Relaxed structures from a DFT study of Ir on Mo's site at the 1/2⟨111⟩ screw dislocation in Mo (Im-3m)

They can include metastable forms and reference structures, such as a clean host or a free molecule. Learned potentials proposed many of the starting structures, and made any amorphous part.

The defect in the dipole's cell (IrMo692), relaxed in PBEsol with the first 510 atoms held:
693
Lattice="26.8772 -24.396 1.3538 26.8772 24.396 -1.3538 0 0 8.1315" pbc="T T T"
Mo 27.551 21.079 -1.038
Mo 37.763 12.198 -0.619
Mo 14.741 12.197 -0.55
Mo 18.612 9.994 -0.378
Mo 18.611 14.401 -0.379
Mo 33.944 14.419 -0.445
Mo 18.619 5.584 -0.28
Mo 22.465 7.778 -0.258
Mo 30.125 7.75 -0.296
Mo 26.304 9.98 -0.275
Mo 22.466 12.197 -0.3
Mo 30.128 12.197 -0.337
Mo 26.304 14.414 -0.275
Mo 22.464 16.616 -0.258
Mo 30.125 16.645 -0.294
Mo 26.291 5.543 -0.197
Mo 26.291 18.851 -0.195
Mo 30.104 21.093 -0.162
Mo 18.591 1.157 -0.052
Mo 9.552 3.385 -0.087
Mo 22.445 3.35 -0.132
Mo 26.25 1.105 -0.048
Mo 26.25 23.29 -0.046
Mo 9.573 7.785 0.066
Mo 18.54 -3.298 0.217
Mo 14.756 -1.093 0.219
Mo 13.46 5.582 0.335
Mo 13.452 9.99 0.295
Mo 36.489 14.414 0.348
Mo 4.481 -1.073 0.375
Mo 50.574 -1.123 0.409
Mo 14.707 -5.544 0.492
Mo 8.275 1.167 0.533
Mo 17.328 7.789 0.514
Mo 17.321 12.197 0.467
Mo 32.672 12.197 0.495
Mo 32.671 16.646 0.538
Mo 37.745 -9.991 0.606
Mo 4.43 3.369 0.609
Mo 21.183 9.991 0.593
Mo 28.854 9.975 0.601
Mo 25.027 12.197 0.622
Mo 21.183 14.403 0.593
Mo 28.854 14.42 0.602
Mo 10.887 -7.77 0.749
Mo 13.476 1.164 0.683
Mo 17.332 3.379 0.684
Mo 28.844 5.531 0.683
Mo 21.181 5.573 0.682
Mo 25.023 7.767 0.661
Mo 25.022 16.627 0.661
Mo 21.18 18.821 0.681
Mo 28.843 18.864 0.685
Mo 10.882 -3.336 0.824
Mo 24.998 3.333 0.777
Mo 8.274 5.585 0.841
Mo 24.997 21.062 0.779
Mo 24.946 -1.106 0.948
Mo 21.143 1.14 0.86
Mo 7.066 -5.528 0.996
Mo 28.752 -3.35 1.032
Mo 17.288 -1.068 1.019
Mo 24.905 -18.852 1.096
Mo 24.905 -5.544 1.097
Mo 21.092 -3.304 1.065
Mo 12.16 3.405 1.129
Mo 12.16 7.783 1.13
Mo 32.578 -18.811 1.182
Mo 21.071 -16.646 1.194
Mo 28.732 -16.617 1.158
Mo 24.893 -14.415 1.175
Mo 21.069 -12.198 1.237
Mo 28.731 -12.198 1.2
Mo 24.893 -9.98 1.175
Mo 21.071 -7.75 1.196
Mo 28.732 -7.779 1.159
Mo 49.321 -3.351 1.222
Mo 7.031 -1.067 1.238
Mo 32.585 -14.402 1.279
Mo 17.252 -9.977 1.346
Mo 32.585 -9.994 1.279
Mo 17.254 -5.528 1.26
Mo 16.033 9.992 1.327
Mo 35.216 12.198 1.302
Mo 16.033 14.403 1.326
Mo 35.217 16.638 1.335
Mo 36.455 -12.198 1.45
Mo 13.438 -3.337 1.432
Mo 3.176 1.141 1.397
Mo 16.046 5.584 1.418
Mo 31.4 9.973 1.448
Mo 31.4 14.422 1.449
Mo 13.434 -12.198 1.52
Mo 13.433 -7.771 1.506
Mo 19.9 7.787 1.502
Mo 23.747 9.985 1.53
Mo 19.897 12.197 1.456
Mo 27.58 12.197 1.513
Mo 23.747 14.409 1.53
Mo 19.899 16.607 1.502
Mo 31.394 18.871 1.538
Mo 40.328 -9.991 1.648
Mo 10.846 1.166 1.581
Mo 6.988 3.379 1.576
Mo 19.891 3.368 1.649
Mo 23.737 5.558 1.61
Mo 27.576 7.757 1.552
Mo 27.576 16.637 1.553
Mo 23.736 18.836 1.611
Mo 16.045 1.166 1.726
Mo 27.551 3.316 1.671
Mo 27.551 21.079 1.672
Mo 27.5 -23.273 1.845
Mo 9.613 -5.544 1.763
Mo 27.5 -1.123 1.845
Mo 23.697 1.122 1.766
Mo 23.645 -21.079 1.938
Mo 23.645 -3.317 1.94
Mo 19.838 -1.074 1.882
Mo 10.861 5.582 1.923
Mo 27.46 -18.837 2
Mo 27.46 -5.559 2.001
Mo 5.78 -3.297 2.04
Mo 9.564 -1.092 2.039
Mo 23.621 -16.638 2.058
Mo 31.297 -16.608 2.109
Mo 27.449 -14.409 2.081
Mo 23.616 -12.198 2.098
Mo 27.449 -9.986 2.081
Mo 23.62 -7.758 2.059
Mo 31.297 -7.788 2.109
Mo 19.802 -5.525 2.075
Mo 15.989 -3.308 2.129
Mo 37.763 12.198 2.091
Mo 19.796 -14.423 2.162
Mo 31.3 -12.198 2.155
Mo 19.796 -9.974 2.163
Mo 1.927 -1.089 2.201
Mo 14.747 7.785 2.193
Mo 14.741 12.197 2.161
Mo 35.164 -14.403 2.285
Mo 15.981 -12.198 2.309
Mo 35.163 -9.993 2.284
Mo 15.98 -7.759 2.277
Mo 51.823 1.105 2.303
Mo 5.729 1.157 2.31
Mo 14.768 3.384 2.347
Mo 18.612 9.994 2.332
Mo 18.611 14.401 2.332
Mo 33.944 14.419 2.266
Mo 18.619 5.584 2.431
Mo 30.125 7.75 2.415
Mo 26.304 9.98 2.436
Mo 22.466 12.197 2.411
Mo 30.128 12.197 2.373
Mo 26.304 14.414 2.436
Mo 30.125 16.645 2.417
Mo 39.037 -12.198 2.483
Mo 12.16 -9.986 2.483
Mo 12.16 -5.555 2.483
Mo 12.159 -1.109 2.486
Mo 26.291 5.543 2.514
Mo 22.465 7.778 2.452
Mo 22.464 16.616 2.452
Mo 26.291 18.851 2.515
Mo 30.104 21.093 2.549
Mo 9.552 3.385 2.624
Mo 22.445 3.35 2.579
Mo 26.25 1.105 2.663
Mo 18.591 1.157 2.659
Mo 26.25 23.29 2.665
Mo 26.199 -21.062 2.832
Mo 8.331 -3.307 2.838
Mo 26.198 -3.333 2.834
Mo 22.392 -1.089 2.766
Mo 9.573 7.785 2.777
Mo 22.353 -18.865 2.926
Mo 30.016 -18.822 2.929
Mo 26.174 -16.628 2.949
Mo 26.174 -7.768 2.95
Mo 30.016 -5.574 2.929
Mo 22.352 -5.531 2.928
Mo 18.54 -3.298 2.928
Mo 14.756 -1.093 2.93
Mo 22.342 -14.42 3.009
Mo 30.013 -14.404 3.018
Mo 26.17 -12.198 2.989
Mo 22.342 -9.975 3.01
Mo 30.013 -9.992 3.018
Mo 13.46 5.582 3.046
Mo 13.452 9.99 3.005
Mo 33.869 -16.606 3.099
Mo 18.525 -12.198 3.116
Mo 33.875 -12.198 3.144
Mo 18.525 -7.75 3.074
Mo 4.481 -1.073 3.086
Mo 50.574 -1.123 3.12
Mo 36.489 14.414 3.059
Mo 14.707 -5.544 3.203
Mo 8.275 1.167 3.243
Mo 17.328 7.789 3.224
Mo 17.321 12.197 3.178
Mo 32.672 12.197 3.205
Mo 32.671 16.646 3.249
Mo 37.745 -14.406 3.317
Mo 14.708 -9.982 3.263
Mo 37.745 -9.991 3.316
Mo 4.43 3.369 3.32
Mo 21.183 9.991 3.303
Mo 28.854 9.975 3.312
Mo 25.027 12.197 3.332
Mo 21.183 14.403 3.303
Mo 28.854 14.42 3.313
Mo 13.476 1.164 3.394
Mo 17.332 3.379 3.394
Mo 28.844 5.531 3.393
Mo 21.181 5.573 3.393
Mo 25.023 7.767 3.371
Mo 25.022 16.627 3.372
Mo 21.18 18.821 3.392
Mo 28.844 18.864 3.396
Mo 10.887 -7.77 3.459
Mo 10.882 -3.336 3.535
Mo 24.998 3.333 3.488
Mo 24.997 21.062 3.489
Mo 21.143 1.14 3.571
Mo 8.274 5.585 3.552
Mo 28.753 -21.045 3.743
Mo 7.066 -5.528 3.707
Mo 28.752 -3.35 3.743
Mo 17.288 -1.068 3.73
Mo 24.946 -1.106 3.658
Mo 24.905 -18.852 3.806
Mo 24.905 -5.544 3.808
Mo 21.092 -3.304 3.775
Mo 12.16 3.405 3.839
Mo 12.16 7.783 3.84
Mo 32.578 -18.811 3.893
Mo 21.071 -16.646 3.905
Mo 28.732 -16.617 3.869
Mo 24.893 -14.415 3.885
Mo 21.069 -12.198 3.948
Mo 28.731 -12.198 3.911
Mo 24.893 -9.98 3.886
Mo 21.071 -7.75 3.906
Mo 28.732 -7.779 3.869
Mo 49.321 -3.351 3.932
Mo 7.031 -1.067 3.949
Mo 32.585 -14.402 3.989
Mo 32.585 -9.994 3.989
Mo 17.254 -5.528 3.97
Mo 16.033 9.992 4.037
Mo 35.216 12.198 4.013
Mo 16.033 14.403 4.036
Mo 35.217 16.638 4.045
Mo 17.253 -9.977 4.056
Mo 13.438 -3.337 4.143
Mo 3.176 1.141 4.108
Mo 16.046 5.584 4.129
Mo 13.434 -12.198 4.23
Mo 36.455 -12.198 4.161
Mo 13.433 -7.771 4.217
Mo 19.9 7.787 4.213
Mo 23.747 9.985 4.24
Mo 31.4 9.973 4.158
Mo 19.897 12.197 4.166
Mo 27.58 12.197 4.223
Mo 23.747 14.409 4.24
Mo 31.4 14.422 4.159
Mo 19.899 16.607 4.212
Mo 31.394 18.871 4.248
Mo 10.846 1.166 4.292
Mo 6.988 3.379 4.286
Mo 23.737 5.558 4.321
Mo 27.576 7.757 4.262
Mo 27.576 16.637 4.264
Mo 23.736 18.836 4.321
Mo 40.328 -9.991 4.359
Mo 16.045 1.166 4.437
Mo 27.551 3.316 4.381
Mo 19.891 3.368 4.359
Mo 27.551 21.079 4.383
Mo 9.613 -5.544 4.473
Mo 23.697 1.122 4.476
Mo 27.5 -23.273 4.556
Mo 23.645 -21.079 4.649
Mo 19.838 -1.074 4.593
Mo 27.5 -1.123 4.556
Mo 10.861 5.582 4.634
Mo 27.46 -18.837 4.71
Mo 27.46 -5.559 4.711
Mo 23.645 -3.317 4.651
Mo 9.564 -1.092 4.749
Mo 23.621 -16.638 4.768
Mo 31.297 -16.608 4.82
Mo 27.449 -14.409 4.792
Mo 23.616 -12.198 4.809
Mo 27.449 -9.986 4.792
Mo 23.62 -7.758 4.77
Mo 31.297 -7.788 4.819
Mo 19.802 -5.525 4.785
Mo 5.78 -3.298 4.751
Mo 15.989 -3.308 4.839
Mo 37.763 12.198 4.802
Mo 19.796 -14.423 4.873
Mo 31.3 -12.198 4.865
Mo 19.796 -9.974 4.874
Mo 1.927 -1.089 4.911
Mo 14.747 7.785 4.903
Mo 14.741 12.197 4.871
Mo 35.164 -14.403 4.996
Mo 15.981 -12.198 5.019
Mo 35.163 -9.993 4.995
Mo 15.98 -7.759 4.987
Mo 51.823 1.105 5.013
Mo 5.729 1.157 5.021
Mo 18.612 9.994 5.043
Mo 18.611 14.401 5.042
Mo 33.944 14.419 4.976
Mo 14.768 3.384 5.058
Mo 18.619 5.584 5.141
Mo 30.125 7.75 5.125
Mo 26.304 9.98 5.146
Mo 22.466 12.197 5.121
Mo 30.128 12.197 5.084
Mo 26.304 14.414 5.146
Mo 30.125 16.645 5.127
Mo 39.037 -12.198 5.193
Mo 12.16 -9.986 5.193
Mo 12.16 -5.555 5.193
Mo 12.159 -1.109 5.196
Mo 26.291 5.543 5.224
Mo 22.465 7.778 5.163
Mo 22.464 16.616 5.163
Mo 26.291 18.851 5.226
Mo 9.552 3.385 5.334
Mo 22.445 3.35 5.289
Mo 30.104 21.093 5.259
Mo 26.25 1.105 5.373
Mo 18.591 1.157 5.369
Mo 26.25 23.29 5.375
Mo 26.199 -21.062 5.543
Mo 8.331 -3.307 5.549
Mo 26.198 -3.333 5.544
Mo 22.392 -1.089 5.476
Mo 9.573 7.785 5.487
Mo 22.353 -18.865 5.636
Mo 30.016 -18.822 5.64
Mo 30.016 -5.574 5.639
Mo 22.352 -5.531 5.639
Mo 18.54 -3.298 5.638
Mo 14.756 -1.093 5.64
Mo 26.174 -16.628 5.66
Mo 22.342 -14.42 5.719
Mo 30.013 -14.404 5.729
Mo 26.17 -12.198 5.7
Mo 22.342 -9.975 5.72
Mo 30.013 -9.992 5.729
Mo 26.174 -7.768 5.661
Mo 13.452 9.99 5.716
Mo 33.869 -16.606 5.809
Mo 18.525 -12.198 5.827
Mo 18.525 -7.75 5.785
Mo 4.481 -1.073 5.796
Mo 50.574 -1.123 5.83
Mo 13.46 5.582 5.756
Mo 36.489 14.414 5.769
Mo 33.875 -12.198 5.854
Mo 14.707 -5.544 5.913
Mo 17.328 7.789 5.935
Mo 17.321 12.197 5.888
Mo 32.672 12.197 5.916
Mo 37.745 -14.406 6.027
Mo 14.708 -9.982 5.973
Mo 37.745 -9.991 6.027
Mo 8.275 1.167 5.954
Mo 4.43 3.369 6.03
Mo 21.183 9.991 6.014
Mo 28.854 9.975 6.022
Mo 25.027 12.197 6.043
Mo 21.183 14.403 6.014
Mo 28.854 14.42 6.024
Mo 32.671 16.646 5.96
Mo 13.476 1.164 6.105
Mo 17.332 3.379 6.105
Mo 28.844 5.531 6.104
Mo 21.181 5.573 6.103
Mo 25.023 7.767 6.082
Mo 25.022 16.627 6.083
Mo 21.18 18.821 6.103
Mo 28.844 18.864 6.107
Mo 10.887 -7.77 6.17
Mo 10.882 -3.336 6.245
Mo 24.998 3.333 6.198
Mo 24.997 21.062 6.2
Mo 21.143 1.14 6.281
Mo 8.274 5.585 6.262
Mo 7.066 -5.528 6.417
Mo 17.288 -1.068 6.44
Mo 24.946 -1.106 6.369
Mo 28.753 -21.045 6.454
Mo 24.905 -18.852 6.517
Mo 24.905 -5.544 6.518
Mo 28.752 -3.35 6.453
Mo 21.092 -3.304 6.486
Mo 32.578 -18.811 6.603
Mo 21.071 -16.646 6.615
Mo 28.732 -16.617 6.579
Mo 24.893 -14.415 6.596
Mo 28.731 -12.198 6.621
Mo 24.893 -9.98 6.596
Mo 21.071 -7.75 6.617
Mo 28.732 -7.779 6.58
Mo 49.321 -3.351 6.643
Mo 12.16 3.405 6.55
Mo 12.16 7.783 6.551
Mo 32.585 -14.402 6.7
Mo 21.069 -12.198 6.658
Mo 32.585 -9.994 6.7
Mo 17.254 -5.528 6.681
Mo 7.031 -1.067 6.659
Mo 16.033 9.992 6.748
Mo 35.216 12.198 6.724
Mo 16.033 14.403 6.747
Mo 17.253 -9.977 6.767
Mo 3.176 1.141 6.819
Mo 16.046 5.584 6.839
Mo 35.217 16.638 6.756
Mo 13.434 -12.198 6.941
Mo 36.455 -12.198 6.871
Mo 13.433 -7.771 6.927
Mo 13.438 -3.337 6.854
Mo 19.9 7.787 6.924
Mo 31.4 9.973 6.869
Mo 19.897 12.197 6.877
Mo 27.58 12.197 6.934
Mo 31.4 14.422 6.87
Mo 19.899 16.607 6.923
Mo 10.846 1.166 7.003
Mo 6.988 3.379 6.997
Mo 23.737 5.558 7.032
Mo 27.576 7.757 6.973
Mo 23.747 9.985 6.951
Mo 23.747 14.409 6.951
Mo 27.576 16.637 6.974
Mo 23.736 18.836 7.032
Mo 31.394 18.871 6.959
Mo 40.328 -9.991 7.069
Mo 16.045 1.166 7.148
Mo 27.551 3.316 7.092
Mo 19.891 3.368 7.07
Mo 9.613 -5.544 7.184
Mo 23.697 1.122 7.187
Mo 27.5 -23.273 7.266
Mo 19.838 -1.074 7.304
Mo 27.5 -1.123 7.266
Mo 10.861 5.582 7.345
Mo 23.645 -21.079 7.359
Mo 27.46 -18.837 7.421
Mo 27.46 -5.559 7.421
Mo 23.645 -3.317 7.361
Mo 23.621 -16.638 7.479
Mo 31.297 -16.608 7.53
Mo 27.449 -14.409 7.502
Mo 23.616 -12.198 7.519
Mo 27.449 -9.986 7.502
Mo 23.62 -7.758 7.48
Mo 31.297 -7.788 7.529
Mo 19.802 -5.525 7.496
Mo 5.78 -3.297 7.462
Mo 15.989 -3.308 7.55
Mo 9.564 -1.092 7.46
Mo 19.796 -14.423 7.583
Mo 31.3 -12.198 7.575
Mo 19.796 -9.974 7.584
Mo 1.927 -1.089 7.622
Mo 14.747 7.785 7.614
Mo 35.164 -14.403 7.705
Mo 15.981 -12.198 7.729
Mo 35.163 -9.993 7.705
Mo 15.98 -7.759 7.698
Mo 51.823 1.105 7.724
Mo 5.729 1.157 7.732
Mo 14.768 3.384 7.769
Mo 39.037 -12.198 7.903
Mo 12.16 -9.986 7.904
Mo 12.16 -5.555 7.904
Mo 12.159 -1.109 7.907
Mo 22.392 -1.089 8.187
Mo 26.199 -21.062 8.253
Mo 22.353 -18.865 8.346
Mo 30.016 -5.574 8.349
Mo 22.352 -5.531 8.349
Mo 8.33 -3.307 8.26
Mo 26.198 -3.333 8.254
Mo 30.016 -18.822 8.35
Mo 26.174 -16.628 8.37
Mo 22.342 -14.42 8.429
Mo 30.013 -14.404 8.439
Mo 26.17 -12.198 8.41
Mo 22.342 -9.975 8.43
Mo 30.013 -9.992 8.439
Mo 26.174 -7.768 8.371
Mo 33.869 -16.606 8.519
Mo 18.525 -12.198 8.537
Mo 18.525 -7.75 8.495
Mo 33.875 -12.198 8.564
Mo 37.745 -14.406 8.737
Mo 14.708 -9.982 8.684
Mo 28.753 -21.045 9.164
Mo 33.946 9.975 -0.442
Mo 30.101 3.304 -0.158
Mo 44.132 5.524 -0.111
Mo 40.36 3.297 0.012
Mo 40.309 7.758 0.147
Mo 33.868 -3.377 0.227
Mo 37.741 -1.085 0.222
Mo 46.766 -3.37 0.286
Mo 42.926 -1.163 0.349
Mo 36.497 5.519 0.434
Mo 36.492 9.977 0.352
Mo 46.723 1.071 0.514
Mo 32.674 7.748 0.543
Mo 37.74 -5.57 0.57
Mo 32.65 3.296 0.7
Mo 42.885 3.299 0.733
Mo 46.681 5.524 0.711
Mo 41.62 -7.781 0.832
Mo 28.802 1.088 0.85
Mo 36.408 1.084 0.765
Mo 42.855 7.755 0.914
Mo 41.633 -3.36 0.982
Mo 32.603 -1.16 0.964
Mo 45.492 -5.585 1.069
Ir 39.033 1.176 1.139
Mo 39.036 5.522 1.13
Mo 39.037 9.98 1.129
Mo 32.581 -5.584 1.183
Mo 17.25 -14.423 1.342
Mo 36.441 -3.358 1.269
Mo 45.471 -1.161 1.288
Mo 35.218 7.756 1.344
Mo 36.453 -7.781 1.42
Mo 49.272 1.087 1.405
Mo 41.662 1.082 1.481
Mo 35.188 3.301 1.521
Mo 31.393 5.525 1.544
Mo 45.424 3.296 1.553
Mo 40.333 -5.57 1.683
Mo 31.351 1.072 1.739
Mo 41.575 5.518 1.822
Mo 44.202 -7.788 1.863
Mo 35.148 -1.162 1.903
Mo 41.582 9.977 1.905
Mo 31.307 -3.37 1.967
Mo 44.206 -3.377 2.026
Mo 40.332 -1.086 2.03
Mo 37.765 7.758 2.111
Mo 35.156 -5.58 2.198
Mo 48.024 -1.144 2.208
Mo 37.712 3.301 2.245
Mo 44.179 1.065 2.349
Mo 33.947 9.974 2.269
Mo 47.972 3.303 2.412
Mo 33.941 5.524 2.367
Mo 39.037 -7.778 2.481
Mo 39.046 -3.379 2.485
Mo 33.886 1.066 2.62
Mo 30.101 3.304 2.553
Mo 44.128 5.524 2.598
Mo 40.299 3.287 2.739
Mo 42.916 -5.579 2.762
Mo 30.052 -1.143 2.757
Mo 33.869 -3.378 2.934
Mo 37.72 -1.15 2.944
Mo 40.307 7.756 2.856
Mo 46.766 -3.371 2.996
Mo 42.911 -1.16 3.049
Mo 18.523 -16.649 3.066
Mo 33.871 -7.789 3.099
Mo 36.479 5.549 3.145
Mo 36.491 9.978 3.063
Mo 46.722 1.071 3.224
Mo 37.74 -5.57 3.276
Mo 32.674 7.749 3.254
Mo 32.648 3.296 3.414
Mo 42.868 3.296 3.444
Mo 46.68 5.524 3.421
Mo 41.621 -7.782 3.542
Mo 36.383 1.076 3.474
Mo 28.802 1.088 3.56
Mo 42.851 7.749 3.621
Mo 41.638 -3.373 3.683
Mo 32.602 -1.159 3.676
Mo 45.492 -5.584 3.779
Mo 39.028 5.529 3.834
Mo 39.037 9.982 3.838
Mo 32.582 -5.583 3.894
Mo 38.982 1.097 3.86
Mo 36.429 -3.377 3.981
Mo 45.474 -1.161 3.997
Mo 17.25 -14.422 4.053
Mo 36.452 -7.782 4.131
Mo 49.271 1.088 4.115
Mo 35.221 7.752 4.056
Mo 41.621 1.083 4.214
Mo 35.194 3.304 4.233
Mo 45.42 3.295 4.262
Mo 31.393 5.525 4.255
Mo 40.335 -5.577 4.397
Mo 31.351 1.072 4.452
Mo 41.576 5.522 4.53
Mo 44.202 -7.788 4.574
Mo 35.144 -1.172 4.624
Mo 41.582 9.976 4.616
Mo 31.307 -3.37 4.677
Mo 44.204 -3.377 4.734
Mo 40.36 -1.153 4.74
Mo 37.766 7.762 4.827
Mo 35.156 -5.582 4.91
Mo 48.023 -1.144 4.918
Mo 37.749 3.321 4.931
Mo 44.176 1.061 5.048
Mo 33.947 9.974 4.98
Mo 47.972 3.304 5.122
Mo 33.942 5.526 5.081
Mo 39.037 -7.778 5.192
Mo 39.037 -3.393 5.191
Mo 33.899 1.061 5.336
Mo 30.102 3.304 5.264
Mo 44.131 5.526 5.306
Mo 42.918 -5.583 5.473
Mo 30.052 -1.143 5.467
Mo 40.326 3.32 5.459
Mo 33.87 -3.377 5.649
Mo 37.714 -1.154 5.643
Mo 40.307 7.761 5.563
Mo 46.766 -3.371 5.707
Mo 18.522 -16.648 5.777
Mo 33.872 -7.788 5.81
Mo 42.932 -1.174 5.759
Mo 36.493 9.976 5.773
Mo 46.724 1.071 5.933
Mo 36.497 5.522 5.859
Mo 37.738 -5.577 5.987
Mo 32.675 7.748 5.964
Mo 32.654 3.296 6.123
Mo 46.681 5.525 6.131
Mo 36.455 1.084 6.167
Mo 42.88 3.303 6.153
Mo 41.622 -7.783 6.253
Mo 28.803 1.088 6.271
Mo 42.852 7.751 6.333
Mo 41.644 -3.378 6.401
Mo 32.6 -1.161 6.387
Mo 45.492 -5.584 6.489
Mo 39.088 1.094 6.547
Mo 32.581 -5.583 6.605
Mo 39.045 5.529 6.557
Mo 39.038 9.982 6.551
Mo 36.436 -3.372 6.7
Mo 45.472 -1.159 6.709
Mo 17.25 -14.422 6.762
Mo 36.452 -7.782 6.842
Mo 49.272 1.088 6.826
Mo 35.222 7.75 6.767
Mo 41.693 1.072 6.905
Mo 35.205 3.298 6.941
Mo 45.426 3.296 6.971
Mo 31.394 5.525 6.965
Mo 40.333 -5.57 7.108
Mo 31.352 1.072 7.161
Mo 41.594 5.548 7.244
Mo 44.202 -7.789 7.285
Mo 35.162 -1.159 7.333
Mo 41.583 9.978 7.326
Mo 31.307 -3.37 7.388
Mo 40.356 -1.153 7.438
Mo 44.205 -3.379 7.45
Mo 37.767 7.756 7.534
Mo 35.157 -5.578 7.621
Mo 48.023 -1.144 7.629
Mo 37.774 3.289 7.652
Mo 44.189 1.065 7.765
Mo 47.973 3.303 7.833
Mo 33.945 5.524 7.789
Mo 39.037 -7.778 7.902
Mo 39.028 -3.379 7.899
Mo 33.895 1.066 8.034
Mo 42.917 -5.581 8.185
Mo 30.05 -1.143 8.177
Mo 18.523 -16.647 8.487
Mo 33.872 -7.788 8.52
